Relaxed structures from a DFT study of a free-standing (111) film of 8 cation layers cut from monoclinic (P21/c) Hf0.5Zr0.5O2; Hf and Zr in alternate planes, with 4 × (O replaced by 2 F) on each face per 49 Å² cell

They can include metastable forms, forms that only their symmetry keeps from distorting, and reference structures, such as a clean host or a free molecule. Many lattices were held, and may come from another functional. Learned potentials proposed many of the starting structures, and made any amorphous part.

A film (16 F, 16 Hf, 56 O and 16 Zr atoms), relaxed in r2SCAN+rVV10:
104
Lattice="7.2949 0 0 -3.1298 6.7151 0 0 0 38" pbc="T T F"
F 5.053 0.78 7.019
F 1.383 1.816 7.197
F 3.958 4.427 7.42
F -0.934 5.893 7.887
F -0.968 2.769 8.393
F 1.646 5.276 8.371
F 7.105 0.213 8.715
O 3.544 2.083 8.798
Zr 5.065 0.758 8.903
Zr 1.721 1.061 8.902
Hf 3.298 4.048 9.15
Hf -0.253 4.473 9.224
O 1.338 3.149 9.641
O 5.144 4.456 9.936
O 0.127 6.546 9.998
F 2.784 5.748 10.487
O 5.665 1.645 10.741
O 1.108 0.913 11.023
O 3.321 3.248 11.26
O -0.114 4.344 11.379
Zr 5.249 3.381 11.808
Zr 1.424 2.892 11.851
Hf 6.562 0.28 12.092
Hf -0.472 6.444 12.053
O -2.398 5.512 12.491
O 1.501 6.6 12.636
O -0.463 2.189 12.921
O 2.358 1.436 13.166
O 1.893 3.959 13.558
O 4.678 3.238 13.865
O -0.399 5.517 14.01
O 3.46 6.695 14.251
Zr 1.549 5.692 14.608
Zr -2.319 5.223 14.7
Hf 2.813 2.53 14.843
Hf 6.22 2.056 14.954
O 4.315 1.085 15.302
O 0.901 2.193 15.479
O 3.106 4.504 15.713
O -1.37 3.776 16.006
O -1.803 6.287 16.376
O 0.956 5.542 16.676
O 6.304 1.134 16.874
O 2.876 2.278 17.068
Zr 0.976 1.295 17.444
Zr 4.38 0.808 17.527
Hf -0.897 4.847 17.683
Hf 2.508 4.356 17.752
O 0.598 3.396 18.125
O 4.477 4.509 18.3
O 2.518 0.097 18.545
O 2.202 6.073 18.825
O 4.893 1.874 19.208
O 0.367 1.133 19.503
O 2.584 3.433 19.689
O -0.845 4.584 19.895
Zr 0.659 3.114 20.345
Zr 4.543 3.601 20.274
Hf 5.807 0.437 20.504
Hf -1.219 6.661 20.581
O 4.171 5.701 20.952
O 3.887 0.091 21.117
O 6.094 2.404 21.373
O 1.606 1.66 21.654
O 1.171 4.17 22.026
O 3.944 3.442 22.335
O -1.136 5.748 22.513
O 5.861 0.179 22.721
Zr 0.831 5.898 23.072
Zr 4.245 5.432 23.189
Hf 2.079 2.736 23.329
Hf 5.5 2.265 23.417
O 3.586 1.282 23.768
O 0.164 2.42 23.976
O 2.371 4.706 24.186
O 5.202 3.988 24.474
O -2.566 6.508 24.873
O 0.213 5.756 25.125
O 5.554 1.354 25.357
O 2.148 2.463 25.527
Zr 3.623 0.964 25.937
Zr 0.224 1.517 25.977
Hf 1.808 4.566 26.219
Hf -1.661 5.063 26.18
O -0.123 3.641 26.645
O 3.744 4.683 26.747
O 1.771 0.314 27.025
O 1.437 6.302 27.271
F 4.315 2.18 27.571
O -0.381 1.413 28.043
O 1.913 3.484 28.067
O -1.561 4.829 28.376
Zr 0.029 3.509 28.828
Zr 3.755 3.927 28.902
Hf 1.168 0.186 29.111
Hf 5.127 0.506 29.094
O 3.524 5.9 29.22
F 3.089 0.986 29.292
F 0.803 5.233 29.607
F 5.411 2.674 29.681
F 0.741 2.01 30.132
F 3.043 3.529 30.608
F -1.596 6.077 30.786
F 5.165 0.482 30.981

A film (16 F, 16 Hf, 56 O and 16 Zr atoms), relaxed in r2SCAN+rVV10:
104
Lattice="7.2949 0 0 -3.1298 6.7151 0 0 0 37.8" pbc="T T F"
F 4.725 0.771 7.005
F 1.724 1.911 7.059
F 3.913 4.356 7.355
F -0.979 5.852 7.718
F 1.574 5.211 8.128
F -0.913 2.768 8.158
F -0.127 0.297 8.27
Zr 1.731 1.004 8.718
Zr 5.173 0.648 8.848
F 3.635 2.135 8.774
Hf -0.24 4.43 9.029
Hf 3.249 4.203 9.127
O 1.379 3.106 9.473
O 5.182 4.452 9.773
O 0.138 6.606 9.783
O 2.836 5.886 10.185
O 5.692 1.714 10.537
O 1.108 0.891 10.809
O 3.336 3.253 11.101
O -0.075 4.361 11.185
Zr 1.417 2.874 11.68
Zr 5.275 3.407 11.652
Hf 6.539 0.234 11.848
Hf -0.471 6.442 11.873
O -2.385 5.507 12.311
O 1.484 6.625 12.456
O -0.459 2.192 12.723
O 2.345 1.429 12.979
O 1.897 3.957 13.372
O 4.678 3.233 13.689
O -0.398 5.512 13.82
O 3.454 6.678 14.059
Zr 1.551 5.691 14.423
Zr -2.321 5.223 14.52
Hf 2.815 2.527 14.663
Hf 6.225 2.041 14.755
O 4.314 1.08 15.116
O 0.903 2.183 15.291
O 3.107 4.496 15.531
O -1.363 3.765 15.818
O -1.797 6.28 16.191
O 0.96 5.536 16.489
O 6.307 1.122 16.684
O 2.878 2.272 16.883
Zr 4.383 0.803 17.34
Zr 0.976 1.289 17.258
Hf -0.894 4.837 17.494
Hf 2.511 4.35 17.569
O 0.601 3.388 17.938
O 4.48 4.503 18.114
O 2.52 0.09 18.359
O 2.204 6.067 18.64
O 4.899 1.868 19.021
O 0.369 1.127 19.317
O 2.587 3.426 19.504
O -0.841 4.576 19.708
Zr 4.547 3.595 20.088
Zr 0.662 3.106 20.159
Hf 5.81 0.431 20.318
Hf -1.215 6.654 20.394
O 4.174 5.695 20.766
O 3.89 0.085 20.931
O 6.097 2.397 21.187
O 1.609 1.652 21.467
O 1.176 4.163 21.839
O 3.947 3.435 22.15
O -1.132 5.74 22.326
O 5.865 0.172 22.535
Zr 0.835 5.891 22.886
Zr 4.249 5.425 23.003
Hf 2.083 2.729 23.143
Hf 5.504 2.258 23.231
O 3.59 1.275 23.581
O 0.168 2.414 23.79
O 2.375 4.699 23.999
O 5.207 3.982 24.289
O -2.561 6.501 24.687
O 0.217 5.749 24.939
O 5.559 1.347 25.171
O 2.153 2.457 25.34
Zr 3.627 0.957 25.75
Zr 0.228 1.51 25.791
Hf 1.812 4.559 26.033
Hf -1.657 5.057 25.993
O -0.119 3.635 26.458
O 3.748 4.676 26.56
O 1.776 0.308 26.839
O 1.441 6.294 27.086
F 4.318 2.172 27.385
O -0.378 1.407 27.857
O 1.917 3.477 27.88
O -1.556 4.822 28.189
Zr 0.033 3.503 28.641
Zr 3.76 3.921 28.714
Hf 1.172 0.179 28.924
Hf 5.131 0.499 28.908
O 3.528 5.893 29.032
F 3.094 0.978 29.108
F 0.808 5.225 29.423
F 5.415 2.667 29.494
F 0.744 2.003 29.945
F 3.045 3.521 30.42
F -1.592 6.067 30.597
F 5.173 0.474 30.795

A film (16 F, 16 Hf, 56 O and 16 Zr atoms), relaxed in r2SCAN+rVV10:
104
Lattice="7.2949 0 0 -3.1298 6.7151 0 0 0 37.8" pbc="T T F"
F 5.054 0.768 6.997
F 1.381 1.805 7.176
F 3.957 4.412 7.394
F -0.934 5.881 7.863
F 1.646 5.264 8.346
F -0.968 2.758 8.368
F 7.104 0.199 8.692
O 3.543 2.07 8.775
Zr 5.065 0.745 8.881
Zr 1.721 1.048 8.879
Hf 3.298 4.036 9.126
Hf -0.253 4.461 9.201
O 1.337 3.137 9.617
O 5.143 4.444 9.912
O 0.128 6.534 9.974
F 2.783 5.735 10.464
O 5.666 1.634 10.716
O 1.109 0.902 10.999
O 3.322 3.233 11.236
O -0.115 4.333 11.355
Zr 1.424 2.881 11.827
Zr 5.249 3.369 11.783
Hf -0.471 6.432 12.03
Hf 6.562 0.269 12.068
O -2.398 5.501 12.467
O 1.501 6.592 12.612
O -0.462 2.179 12.896
O 2.355 1.424 13.143
O 1.896 3.95 13.532
O 4.678 3.228 13.84
O -0.398 5.505 13.985
O 3.461 6.686 14.226
Zr 1.549 5.683 14.583
Zr -2.318 5.215 14.675
Hf 2.813 2.522 14.818
Hf 6.22 2.048 14.929
O 4.315 1.076 15.277
O 0.9 2.189 15.455
O 3.106 4.497 15.688
O -1.372 3.767 15.983
O -1.799 6.282 16.348
O 0.957 5.535 16.65
O 6.306 1.122 16.847
O 2.878 2.273 17.042
Zr 0.976 1.29 17.42
Zr 4.38 0.802 17.5
Hf 2.508 4.35 17.726
Hf -0.896 4.843 17.656
O 0.597 3.39 18.099
O 4.477 4.509 18.274
O 2.519 0.094 18.518
O 2.198 6.066 18.802
O 4.9 1.872 19.176
O 0.369 1.13 19.477
O 2.586 3.424 19.661
O -0.843 4.583 19.867
Zr 4.545 3.598 20.243
Zr 0.66 3.115 20.321
Hf 5.808 0.435 20.475
Hf -1.216 6.659 20.554
O 4.173 5.699 20.924
O 3.886 0.102 21.094
O 6.094 2.404 21.344
O 1.6 1.657 21.629
O 1.174 4.178 21.995
O 3.946 3.445 22.303
O -1.132 5.743 22.485
O 5.868 0.18 22.688
Zr 0.83 5.911 23.057
Zr 4.245 5.431 23.153
Hf 2.085 2.736 23.293
Hf 5.501 2.261 23.385
O 3.594 1.295 23.745
O 0.165 2.43 23.95
O 2.376 4.711 24.146
O 5.192 3.982 24.452
O -2.541 6.516 24.835
O 0.216 5.748 25.108
O 5.581 1.314 25.313
O 2.139 2.474 25.489
Zr 0.229 1.516 25.936
Zr 3.649 1.014 25.962
Hf -1.651 5.08 26.131
Hf 1.782 4.547 26.161
O -0.161 3.622 26.623
O 3.727 4.707 26.699
O 1.783 0.336 27.013
O 1.408 6.234 27.272
O 4.262 2.072 27.62
O -0.383 1.338 28.04
O 1.877 3.485 28.012
O -1.601 4.868 28.33
Zr 3.813 3.75 28.697
Zr 0.023 3.548 28.806
Hf 5.043 0.599 28.944
Hf 1.168 0.233 29.071
F 3.444 5.852 29.06
F 3.036 0.914 29.472
F 0.744 5.214 29.643
F 5.487 2.727 29.699
F 0.784 2.051 30.084
F 3.106 3.604 30.453
F -1.907 6.019 30.724
F 5.424 0.475 30.803
